Relaxed surfaces of In3GaP4 (P-43m)

Miller indices refer to the conventional cell with roughly a = 5.8 Å. A slab's termination, or an adsorbate's site, needn't be the most stable one. Unless it was free, the lattice is the bulk crystal's, which may come from another functional.

A (100) slab with In4P4 beyond the crystal's formula (4 Ga, 16 In and 20 P atoms), relaxed in r2SCAN+rVV10:
40
Lattice="5.7723 0 0 0 11.5447 0 0 0 28.9002" pbc="T T F"
P 3.687 7.886 7.187
P 2.085 9.431 7.187
In 0 2.886 8.08
In 0 8.659 8.575
In 3.211 6.25 9.019
In 2.562 11.067 9.019
P 1.268 1.408 10.06
P 4.504 4.364 10.06
P 1.234 7.141 10.261
P 4.539 10.176 10.261
In 2.886 2.886 11.406
Ga 0.028 0.081 11.62
Ga 5.745 5.691 11.62
In 2.886 8.659 11.586
P 4.367 1.437 12.92
P 1.406 4.335 12.92
P 4.382 7.124 12.963
P 1.39 10.193 12.963
In 2.886 0.044 14.45
In 0 2.886 14.45
In 2.886 5.728 14.45
In 0 8.659 14.45
P 1.39 7.124 15.937
P 4.382 10.193 15.937
P 1.406 1.437 15.98
P 4.367 4.335 15.98
Ga 5.745 0.081 17.28
Ga 0.028 5.691 17.28
In 2.886 8.659 17.314
In 2.886 2.886 17.494
P 4.539 7.141 18.639
P 1.234 10.176 18.639
P 4.504 1.408 18.84
P 1.268 4.364 18.84
In 2.562 6.25 19.881
In 3.211 11.067 19.881
In 0 8.659 20.326
In 0 2.886 20.82
P 2.085 7.886 21.713
P 3.687 9.431 21.713

A (100) slab with Ga2In2P4 beyond the crystal's formula (6 Ga, 14 In and 20 P atoms), relaxed in r2SCAN+rVV10:
40
Lattice="5.7723 0 0 0 11.5447 0 0 0 28.6415" pbc="T T F"
P 0.736 7.809 7.237
P 5.036 9.508 7.237
In 2.886 2.886 7.785
In 2.886 8.659 8.449
Ga 0.254 6.341 8.973
Ga 5.518 10.976 8.973
P 4.355 1.345 9.703
P 1.417 4.427 9.703
P 4.207 7.194 10.103
P 1.565 10.123 10.103
In 0 2.886 11.225
In 2.962 0.132 11.486
In 2.81 5.64 11.486
In 0 8.659 11.533
P 1.349 1.461 12.896
P 4.423 4.311 12.896
P 1.37 7.095 12.985
P 4.402 10.222 12.985
Ga 0 0.07 14.321
In 2.886 2.886 14.321
Ga 0 5.703 14.321
In 2.886 8.659 14.321
P 4.423 1.461 15.745
P 1.349 4.311 15.745
P 4.402 7.095 15.656
P 1.37 10.222 15.656
In 0 8.659 17.109
In 2.81 0.132 17.156
In 2.962 5.64 17.156
In 0 2.886 17.416
P 1.565 7.194 18.539
P 4.207 10.123 18.539
P 1.417 1.345 18.939
P 4.355 4.427 18.939
Ga 5.518 6.341 19.668
Ga 0.254 10.976 19.668
In 2.886 8.659 20.192
In 2.886 2.886 20.856
P 5.036 7.809 21.404
P 0.736 9.508 21.404

A (100) slab with In4 beyond the crystal's formula (4 Ga, 16 In and 16 P atoms), relaxed in r2SCAN+rVV10:
36
Lattice="8.1633 0 0 0 8.1633 0 0 0 25.8847" pbc="T T F"
In 6.057 1.806 6.556
In 6.104 4.934 7.164
In 2.016 6.81 7.745
In 2.027 1.461 7.8
P 7.914 2.015 8.629
P 4.226 2.28 8.613
P 7.923 6.248 8.646
P 4.175 5.997 8.683
In 4.183 0.081 9.994
Ga 8.014 0.071 10.042
Ga 4.013 4.112 10.114
In 8.129 4.115 10.056
P 1.925 0.06 11.306
P 6.178 0.062 11.522
P 2.071 4.101 11.458
P 5.991 4.105 11.464
In 1.986 2.037 12.935
In 1.979 6.207 12.857
In 6.09 2.109 13.021
In 6.098 6.138 12.951
P 4.011 6.08 14.379
P 8.149 6.269 14.418
P 8.146 2 14.504
P 4.014 2.145 14.483
Ga 8.121 0.019 15.835
Ga 4.007 4.163 15.779
In 4.045 8.132 15.847
In 8.114 4.17 15.855
P 2.084 4.254 17.24
P 5.959 4.341 17.196
P 1.845 8.034 17.302
P 6.238 8.015 17.259
In 5.515 2.067 18.089
In 2.72 2.029 18.172
In 3.221 6.185 18.683
In 6.306 6.124 19.326

A (100) slab with Ga2In2P4 beyond the crystal's formula (3 Ga, 5 In and 8 P atoms), relaxed in r2SCAN+rVV10:
16
Lattice="5.7723 0 0 0 5.7723 0 0 0 25.8847" pbc="T T F"
Ga 0 0 8.376
P 1.553 1.553 8.43
P 4.219 4.219 8.43
In 2.886 0 10.041
In 0 2.886 10.041
P 4.396 1.376 11.564
P 1.376 4.396 11.564
Ga 0 0 12.942
In 2.886 2.886 12.942
P 1.376 1.376 14.32
P 4.396 4.396 14.32
In 2.886 0 15.843
In 0 2.886 15.843
Ga 0 0 17.509
P 4.219 1.553 17.455
P 1.553 4.219 17.455

A (100) slab with In4 beyond the crystal's formula (4 Ga, 16 In and 16 P atoms), relaxed in r2SCAN+rVV10:
36
Lattice="5.7723 0 0 0 11.5447 0 0 0 25.8847" pbc="T T F"
In 0.804 9.442 6.943
In 5.732 2.876 7.352
In 3.651 0.755 7.48
In 2.01 5.003 7.492
P 1.157 7.194 8.508
P 4.504 10.145 8.567
P 1.43 1.282 8.716
P 4.243 4.475 8.69
In 2.859 8.61 9.866
Ga 5.628 5.9 10.047
Ga 0.025 11.435 10.099
In 2.844 2.888 10.164
P 4.423 1.352 11.438
P 1.251 4.439 11.405
P 1.432 10.088 11.432
P 4.271 7.206 11.456
In 2.885 0 12.942
In 2.772 5.772 12.942
In 5.743 8.655 12.927
In 5.743 2.89 12.958
P 4.271 4.339 14.429
P 4.423 10.193 14.446
P 1.432 1.456 14.453
P 1.251 7.106 14.48
In 2.844 8.657 15.721
Ga 0.025 0.11 15.786
Ga 5.628 5.645 15.838
In 2.859 2.935 16.018
P 4.243 7.07 17.195
P 1.43 10.263 17.169
P 4.504 1.4 17.318
P 1.157 4.351 17.377
In 2.01 6.542 18.393
In 3.651 10.79 18.404
In 5.732 8.669 18.533
In 0.804 2.103 18.942

A (100) slab (3 Ga, 9 In and 12 P atoms), relaxed in r2SCAN+rVV10:
24
Lattice="5.7723 0 0 0 5.7723 0 0 0 31.657" pbc="T T F"
In 2.886 0 8.266
P 4.659 1.566 8.566
P 1.114 4.206 8.566
In 2.886 2.886 10.002
Ga 0 0 10.062
P 1.396 1.381 11.436
P 4.376 4.391 11.436
In 0 2.886 12.932
In 2.886 0 12.954
P 4.401 1.38 14.451
P 1.372 4.392 14.451
Ga 0 0 15.829
In 2.886 2.886 15.829
P 1.38 1.372 17.206
P 4.392 4.401 17.206
In 2.886 0 18.725
In 0 2.886 18.703
P 4.391 1.396 20.221
P 1.381 4.376 20.221
Ga 0 0 21.595
In 2.886 2.886 21.655
P 1.566 1.114 23.091
P 4.206 4.659 23.091
In 0 2.886 23.391

A (100) slab with In4P4 beyond the crystal's formula (1 Ga, 7 In and 8 P atoms), relaxed in r2SCAN+rVV10:
16
Lattice="5.7723 0 0 0 5.7723 0 0 0 25.8847" pbc="T T F"
In 2.886 2.886 8.144
P 1.22 1.22 8.452
P 4.552 4.552 8.452
In 2.886 0 10.043
In 0 2.886 10.043
P 4.397 1.375 11.563
P 1.375 4.397 11.563
Ga 0 0 12.942
In 2.886 2.886 12.942
P 1.375 1.375 14.322
P 4.397 4.397 14.322
In 2.886 0 15.842
In 0 2.886 15.842
P 4.552 1.22 17.433
P 1.22 4.552 17.433
In 2.886 2.886 17.741

A (100) slab with In8P4 beyond the crystal's formula (2 Ga, 14 In and 12 P atoms), relaxed in r2SCAN+rVV10:
28
Lattice="5.7723 0 0 0 11.5447 0 0 0 25.8847" pbc="T T F"
P 1.632 4.183 8.337
P 4.14 7.362 8.337
In 3.454 2.54 8.752
In 2.318 9.005 8.752
In 2.886 0 9.924
In 2.886 5.772 9.935
In 0.182 3.029 10.061
In 5.59 8.515 10.061
P 1.374 1.336 11.544
P 4.398 10.208 11.544
P 4.406 4.44 11.553
P 1.366 7.105 11.553
Ga 0 0 12.942
In 2.886 2.898 12.942
Ga 0 5.772 12.942
In 2.886 8.646 12.942
P 4.398 1.336 14.34
P 1.366 4.44 14.332
P 4.406 7.105 14.332
P 1.374 10.208 14.34
In 5.59 3.029 15.824
In 0.182 8.515 15.824
In 2.886 5.772 15.95
In 2.886 0 15.96
In 2.318 2.54 17.133
In 3.454 9.005 17.133
P 4.14 4.183 17.548
P 1.632 7.362 17.548

A (100) slab with In8P6 beyond the crystal's formula (2 Ga, 14 In and 14 P atoms), relaxed in r2SCAN+rVV10:
30
Lattice="5.7723 0 0 0 11.5447 0 0 0 25.8847" pbc="T T F"
In 2.924 2.904 8.115
P 4.034 7.34 8.328
P 4.584 1.216 8.396
P 1.203 4.513 8.424
In 2.301 9.061 8.812
In 2.977 0.003 10.027
In 0.025 2.852 10.036
In 2.848 5.792 10.001
In 5.574 8.422 10.013
P 1.389 1.313 11.546
P 4.379 4.362 11.514
P 1.338 7.078 11.603
P 4.44 10.121 11.561
In 2.886 2.858 12.942
Ga 0 5.67 12.942
In 2.886 8.623 12.942
Ga 0 11.491 12.942
P 4.383 1.313 14.339
P 4.434 7.078 14.281
P 1.333 10.121 14.324
P 1.394 4.362 14.371
In 5.747 2.852 15.848
In 2.795 0.003 15.858
In 2.924 5.792 15.884
In 0.198 8.422 15.871
In 3.472 9.061 17.073
P 1.188 1.216 17.489
P 4.57 4.513 17.461
P 1.738 7.34 17.556
In 2.848 2.904 17.77

A (100) slab with In8P6 beyond the crystal's formula (2 Ga, 14 In and 14 P atoms), relaxed in r2SCAN+rVV10:
30
Lattice="8.1633 0 0 0 8.1633 0 0 0 25.8847" pbc="T T F"
In 8.131 4.119 8.179
P 5.933 0.044 8.36
P 2.359 4.132 8.373
P 5.782 4.124 8.463
In 3.479 0.044 8.749
In 6.083 2.019 9.98
In 6.097 6.233 9.975
In 2.121 2.186 10.06
In 2.107 6.071 10.066
P 0.022 1.951 11.475
P 0.019 6.298 11.498
P 4.134 2.17 11.634
P 4.136 6.068 11.608
Ga 0.057 0.057 12.942
In 0.027 4.114 12.852
Ga 4.129 4.129 12.942
In 4.114 0.027 13.033
P 2.17 4.134 14.25
P 6.068 4.136 14.276
P 1.951 0.022 14.409
P 6.298 0.019 14.386
In 2.186 2.121 15.825
In 6.071 2.107 15.818
In 2.019 6.083 15.905
In 6.233 6.097 15.91
In 0.044 3.479 17.135
P 4.124 5.782 17.422
P 4.132 2.359 17.512
P 0.044 5.933 17.525
In 4.119 8.131 17.706

A (100) slab with In8P12 beyond the crystal's formula (2 Ga, 14 In and 20 P atoms), relaxed in r2SCAN+rVV10:
36
Lattice="8.1633 0 0 0 8.1633 0 0 0 28.6415" pbc="T T F"
In 8.15 5.073 8.531
In 4.095 7.172 8.531
P 4.11 4.399 8.713
P 8.135 7.846 8.713
P 2.229 4.18 9.855
P 5.949 4.181 9.922
P 1.852 8.065 9.855
P 6.296 8.064 9.922
In 2.041 2.041 11.269
In 6.122 2.041 11.349
In 2.041 6.122 11.512
In 6.122 6.122 11.591
P 0.034 1.962 12.851
P 4.047 2.12 12.851
P 4.048 6.034 13.032
P 0.033 6.211 13.032
Ga 0.047 0.047 14.321
In 4.033 0.049 14.321
In 0.049 4.033 14.321
Ga 4.034 4.034 14.321
P 6.211 0.033 15.609
P 6.034 4.048 15.609
P 1.962 0.034 15.79
P 2.12 4.047 15.79
In 6.122 2.041 17.13
In 6.122 6.122 17.051
In 2.041 6.122 17.293
In 2.041 2.041 17.372
P 4.181 5.949 18.72
P 8.064 6.296 18.72
P 8.065 1.852 18.787
P 4.18 2.229 18.787
P 4.399 4.11 19.929
P 7.846 8.135 19.929
In 7.172 4.095 20.111
In 5.073 8.15 20.111

A (100) slab with In8P12 beyond the crystal's formula (2 Ga, 14 In and 20 P atoms, net moment 4 μB), relaxed in r2SCAN+rVV10:
36
Lattice="8.1633 0 0 0 8.1633 0 0 0 28.6415" pbc="T T F"
In 8.144 5.062 8.451
In 4.101 7.183 8.451
P 4.109 4.452 8.728
P 8.136 7.793 8.728
P 2.194 4.196 9.87
P 5.982 4.198 9.941
P 1.888 8.049 9.87
P 6.263 8.047 9.941
In 2.041 2.041 11.256
In 6.122 2.041 11.341
In 2.041 6.122 11.524
In 6.122 6.122 11.609
P 0.037 1.959 12.844
P 4.044 2.123 12.844
P 4.045 6.029 13.041
P 0.036 6.216 13.041
Ga 0.052 0.052 14.321
In 4.03 0.052 14.321
In 0.052 4.03 14.321
Ga 4.03 4.03 14.321
P 6.216 0.036 15.6
P 6.029 4.045 15.6
P 1.959 0.037 15.797
P 2.123 4.044 15.797
In 6.122 6.122 17.033
In 6.122 2.041 17.117
In 2.041 6.122 17.301
In 2.041 2.041 17.386
P 4.198 5.982 18.7
P 8.047 6.263 18.7
P 8.049 1.888 18.771
P 4.196 2.194 18.771
P 4.452 4.109 19.913
P 7.793 8.136 19.913
In 7.183 4.101 20.191
In 5.062 8.144 20.191

A (100) slab with In8P2 beyond the crystal's formula (4 Ga, 20 In and 18 P atoms), relaxed in r2SCAN+rVV10:
42
Lattice="8.1633 0 0 0 8.1633 0 0 0 31.657" pbc="T T F"
P 6.457 4.039 8.354
In 0.804 4.04 8.764
In 4.333 8.124 9.057
In 2.051 1.743 9.867
In 2.056 6.337 9.863
In 6.074 2.208 10.069
In 6.069 5.873 10.064
P 8.162 1.813 11.509
P 8.161 6.273 11.497
P 3.994 2.171 11.563
P 3.994 5.912 11.565
In 0.008 4.049 12.826
In 4.057 8.125 12.895
Ga 8.097 8.118 12.98
Ga 4.024 4.039 13.05
P 6.048 4.044 14.293
P 1.918 8.119 14.297
P 6.155 8.119 14.33
P 2.056 4.044 14.358
In 1.975 1.975 15.829
In 6.106 2.004 15.817
In 2.004 6.106 15.84
In 6.077 6.077 15.829
P 4.044 2.056 17.299
P 8.119 6.155 17.327
P 8.119 1.918 17.36
P 4.044 6.048 17.364
Ga 4.039 4.024 18.607
Ga 8.118 8.097 18.677
In 4.049 0.008 18.831
In 8.125 4.057 18.763
P 2.171 3.994 20.095
P 5.912 3.994 20.092
P 1.813 8.162 20.148
P 6.273 8.161 20.16
In 2.208 6.074 21.589
In 5.873 6.069 21.593
In 1.743 2.051 21.79
In 6.337 2.056 21.794
In 8.124 4.333 22.6
In 4.04 0.804 22.893
P 4.039 6.457 23.303

A (110) slab (3 Ga, 9 In and 12 P atoms), relaxed in r2SCAN+rVV10 with the first 8 atoms held:
24
Lattice="5.7723 0 0 0 8.1633 0 0 0 24.6356" pbc="T T F"
In 2.886 2.041 11.343
P 1.378 4.082 11.252
In 2.886 6.122 11.343
P 1.378 0 11.435
Ga 0 0 13.384
P 4.394 1.949 13.384
In 0 4.082 13.384
P 4.394 6.214 13.384
P 1.33 0 6.988
P 1.102 4.082 7.16
In 2.512 2.084 7.673
In 2.512 6.08 7.673
In 0.056 0 9.219
P 4.422 2.131 9.3
Ga 0.022 4.082 9.265
P 4.422 6.032 9.3
P 1.417 0 15.306
In 2.928 2.037 15.505
P 1.415 4.082 15.5
In 2.928 6.126 15.505
Ga 5.39 4.082 16.998
In 5.406 0 17.075
P 4.262 2.16 17.698
P 4.262 6.003 17.698

A (320) slab (7 Ga, 21 In and 28 P atoms), relaxed in r2SCAN+rVV10 with the first 24 atoms held:
56
Lattice="5.7723 0 0 0 20.8125 0 0 0 26.6578" pbc="T T F"
P 1.378 18.829 10.993
P 4.394 8.315 11.065
In 2.886 0 11.483
In 0 10.406 11.483
P 4.394 12.497 11.901
P 1.378 1.983 11.973
In 2.886 4.002 12.283
Ga 0 14.409 12.283
P 1.378 6.022 12.594
P 4.394 16.32 12.666
In 2.886 8.005 13.084
In 0 18.411 13.084
P 4.394 20.502 13.502
P 1.378 9.988 13.574
Ga 0 1.601 13.884
In 2.886 12.007 13.884
P 1.378 14.026 14.195
P 4.394 3.512 14.267
In 0 5.603 14.685
In 2.886 16.01 14.685
P 4.394 7.694 15.103
P 1.378 17.993 15.175
Ga 0 9.606 15.485
In 2.886 20.012 15.485
P 1.393 2.733 7.598
P 2.065 18.958 7.604
In 2.62 0.577 7.98
P 3.763 17.815 8.437
P 1.111 6.771 8.571
In 2.528 4.696 8.655
Ga 5.752 19.109 9.072
P 1.262 10.83 9.28
P 4.576 0.349 9.521
In 2.469 8.665 9.478
In 0.095 2.462 9.797
P 1.099 14.862 10.229
P 4.423 4.502 10.3
In 2.446 12.782 10.287
Ga 0.011 6.416 10.638
In 2.811 16.726 10.615
P 1.386 1.22 15.778
P 4.391 11.538 15.942
In 5.435 13.853 15.978
In 2.932 3.149 16.346
Ga 5.349 17.727 16.624
P 1.388 5.141 16.762
P 4.163 15.739 16.953
In 2.871 7.159 17.141
P 1.435 9.283 17.386
In 5.375 0.806 17.486
P 4.178 19.435 17.665
Ga 5.376 4.758 18.214
In 3.434 10.739 18.221
P 4.228 2.783 18.539
In 5.288 8.589 18.815
P 4.181 6.438 19.293

A (311) slab (6 Ga, 18 In and 24 P atoms), relaxed in r2SCAN+rVV10 with the first 16 atoms held:
48
Lattice="8.1633 0 0 4.0817 13.5374 0 0 0 23.5357" pbc="T T F"
In 4.082 2.461 10.651
Ga 8.163 2.461 10.651
In 6.122 9.23 10.651
In 10.204 9.23 10.651
P 4.082 4.978 10.988
P 8.163 4.812 11.066
P 6.214 11.719 11.144
P 10.113 11.719 11.144
In 2.041 5.538 12.391
In 6.122 5.538 12.391
In 4.082 12.307 12.391
Ga 8.163 12.307 12.391
P 8.163 1.286 12.729
P 4.082 1.12 12.807
P 6.031 8.027 12.885
P 10.296 8.027 12.885
P 4.072 12.456 7.34
P 2.136 5.848 7.44
P 6.015 5.812 7.441
P 8.166 12.358 7.394
In 4.871 10.12 7.53
In 2.698 3.447 7.585
In 5.509 3.402 7.641
Ga 7.524 10.215 7.77
In 8.154 6.05 8.763
Ga 4.08 6.191 8.803
In 10.215 12.789 8.79
In 6.104 12.949 8.799
P 4.059 8.511 9.332
P 8.186 8.592 9.314
P 6.258 1.787 9.429
P 1.909 1.88 9.418
In 6.089 1.641 14.201
In 2.077 1.807 14.22
In 8.129 8.442 14.197
Ga 4.173 8.555 14.2
P 8.159 10.975 14.394
P 6.051 4.155 14.6
P 4.077 11.011 14.703
P 1.826 4.418 14.781
Ga 7.867 5.319 15.411
In 4.053 5.395 15.534
In 6.221 12.09 15.503
In 10.094 12.06 15.523
P 4.979 7.571 16.333
P 7.223 7.328 16.38
P 2.965 0.71 16.482
P 5.195 0.68 16.505

A (210) slab (4 Ga, 12 In and 16 P atoms), relaxed in r2SCAN+rVV10 with the first 14 atoms held:
32
Lattice="5.7723 0 0 0 12.9074 0 0 0 24.5502" pbc="T T F"
In 0 1.291 10.31
In 2.886 7.744 10.31
P 1.378 9.709 10.869
P 4.394 3.314 10.984
Ga 0 5.163 11.601
In 2.886 11.617 11.601
P 4.394 7.012 12.217
P 1.378 0.616 12.333
In 2.886 2.581 12.892
In 0 9.035 12.892
P 1.378 4.546 13.45
P 4.394 11.058 13.566
Ga 0 0 14.182
In 2.886 6.454 14.182
P 2.126 10.081 7.369
In 4.628 6.056 8.056
P 1.365 1.796 8.15
P 3.908 8.858 8.179
In 2.6 12.483 8.167
Ga 0.104 10.157 8.94
In 2.625 3.752 9.159
P 1.192 5.842 9.638
P 4.583 12.098 9.644
P 1.617 8.491 14.816
P 4.259 1.81 14.962
In 5.439 4.099 15.302
In 2.985 10.545 15.605
Ga 5.549 8.19 16.161
P 0.861 11.873 16.234
P 4.324 6.152 16.349
In 1.774 1.677 16.483
P 5.14 10.365 17.112

A (211) slab (10 Ga, 30 In and 40 P atoms), relaxed in r2SCAN+rVV10 with the first 24 atoms held:
80
Lattice="9.998 0 0 0 16.3267 0 0 0 26.1228" pbc="T T F"
P 2.537 0 11.777
P 2.537 8.163 11.777
In 0 0 11.883
Ga 0 4.082 11.883
P 2.387 4.082 11.883
In 0 8.163 11.883
Ga 0 12.245 11.883
P 2.387 12.245 11.883
P 5.87 1.949 13.114
In 3.333 2.041 13.061
In 3.333 6.122 13.061
P 5.87 6.214 13.114
P 5.87 10.113 13.114
In 3.333 10.204 13.061
In 3.333 14.286 13.061
P 5.87 14.377 13.114
P 9.202 4.082 14.134
P 9.202 12.245 14.134
Ga 6.665 0 14.24
P 9.053 0 14.24
In 6.665 4.082 14.24
Ga 6.665 8.163 14.24
P 9.053 8.163 14.24
In 6.665 12.245 14.24
P 9.237 3.819 6.995
In 5.355 14.414 7.11
P 2.753 1.88 8.139
P 2.679 6.224 8.133
P 2.849 10.063 8.121
Ga 7.4 3.932 8.184
P 2.705 14.435 8.255
In 0.25 1.796 8.411
In 0.34 5.581 8.543
In 0.33 15.245 8.588
In 0.715 10.191 9.096
P 5.754 8.133 9.208
P 5.881 12.294 9.286
P 5.807 16.294 9.329
In 3.188 4.015 9.36
Ga 3.44 0.051 9.49
Ga 3.396 8.074 9.497
In 3.366 12.299 9.479
P 5.797 4.061 9.698
In 6.379 10.17 10.548
In 6.621 14.281 10.644
In 6.706 1.849 10.705
In 6.612 6.317 10.681
P 9.207 14.177 10.691
P 9.232 2.148 10.774
P 9.167 6.03 10.752
P 9.031 10.309 10.83
In 0.012 6.136 15.364
P 2.547 6.096 15.401
In 9.99 10.202 15.407
In 0.028 2.029 15.457
P 2.526 10.223 15.462
P 2.497 14.264 15.49
In 9.948 14.294 15.475
P 2.599 2.218 15.613
In 3.632 0.017 16.273
P 5.945 8.44 16.5
In 3.421 8.138 16.634
Ga 2.957 12.226 16.649
P 6.136 16.191 16.628
P 5.678 4.06 16.681
Ga 3.258 4.291 16.702
P 5.479 12.051 16.723
In 6.71 6.255 17.242
In 7.081 2.097 17.391
In 7.127 13.792 17.374
P 9.122 6.386 17.847
P 9.562 10.332 17.927
P 9.463 1.972 18.013
P 9.604 13.886 17.996
Ga 0.532 8.226 18.331
In 0.341 4.274 18.407
P 0.888 12.086 18.377
In 6.543 10.212 18.623
P 2.655 5.073 18.924
P 2.575 7.322 18.965
